Tetragonal ScPtCo2 from first principles

ScPtCo2 was derived from ScPtPd2 (P4/mmm; itself a constructed crystal) by replacing Pd by Co.

How was it computed?
We optimised the atoms and lattice with plane-wave r2SCAN in our DFT code, keeping the symmetry. For comparison we relaxed it with the hybrid HSE06 (our DFT code) and PBEsol (our DFT code).

Computing times, on virtual CPUs of a shared AMD EPYC server
Method | k-points | One run
r2SCAN (our DFT code) | 10×10×10 | 68 s on 1 CPU
r2SCAN (VASP) | 10×10×10 | not given
PBEsol (our DFT code) | 10×10×10 | 46 s on 1 CPU
r2SCAN+SOC (VASP) | 10×10×10 | not given
r2SCAN (our DFT code, second run) | 10×10×10 | 49 s on 1 CPU
r2SCAN-L (VASP) | 10×10×10 | not given
MN12-SX (VASP) | 8×8×8 | not given
HSE06 (our DFT code) | 8×8×8 | 2 min on 6 CPUs
RPA@PBEsol (VASP) | n/a | not given
One run is the wall time to compute the 4-atom cell from scratch, at fixed geometry with those k-points, plus any analysis of its bands, orbitals and charges, which differs between methods. MN12-SX (VASP) takes its exact exchange from every second k-point along each axis. The RPA's time for a cell covers about twenty starts of its program, on the primitive cell and several k-meshes, which count as one run.

r2SCAN tends to overstate a metal's moments. HSE06 tends to make a metal's bands too wide and its moments too large, so a GGA is often nearer to measurement. The density of states is a broadened average over interpolated bands, and can be 20% or more from the value at the Fermi level itself. The spins were started parallel, and another order may lie lower.

Where are the atoms?
The crystal is tetragonal (P4/mmm). Its primitive cell in JSON:
{"lattice_angstrom": [[3.7164, 0.0, 0.0], [0.0, 3.7164, 0.0], [0.0, 0.0, 4.1003]], "species": ["Sc", "Co", "Co", "Pt"], "fractional": [[0.0, 0.0, 0.0], [0.0, 0.5, 0.5], [0.5, 0.0, 0.5], [0.5, 0.5, 0.0]]}

What does the calculation predict?
Formation energy (eV/atom): r2SCAN gives −0.495, HSE06 gives −0.714, PBEsol gives −0.428
Spin moment per atom (μB): r2SCAN gives 0.70, HSE06 gives 0.72, PBEsol gives 0.66
Volume per atom (Å³): r2SCAN gives 14.16, HSE06 gives 14.66, PBEsol gives 13.47
Bulk modulus (GPa): r2SCAN gives 156, HSE06 gives 135, PBEsol gives 181
Density of states at E_F (states/eV per atom): r2SCAN gives 0.46, HSE06 gives 0.25, PBEsol gives 1.16

It has no band gap in r2SCAN, and the states at the Fermi level are mainly Co d. It has none in MN12-SX or HSE06 either.

What is known of its stability?
At 0 K, PBEsol finds no imaginary vibration at the zone centre, though the machine-learned potential SevenNet-0 finds a vibration that is very soft or unstable. The RPA's numerical error is about 5 meV per atom in a crystal with a clear gap and 15 in one without (40 in a magnetic metal), or at times three times that, so it doesn't resolve smaller differences. Its formation energies count from magnetic elements whose own energies can be 0.1 to 0.2 eV per atom off. In RPA@PBEsol (VASP), at the r2SCAN geometry and so with some strain energy, this crystal's formation energy from the elements is −0.440 eV/atom.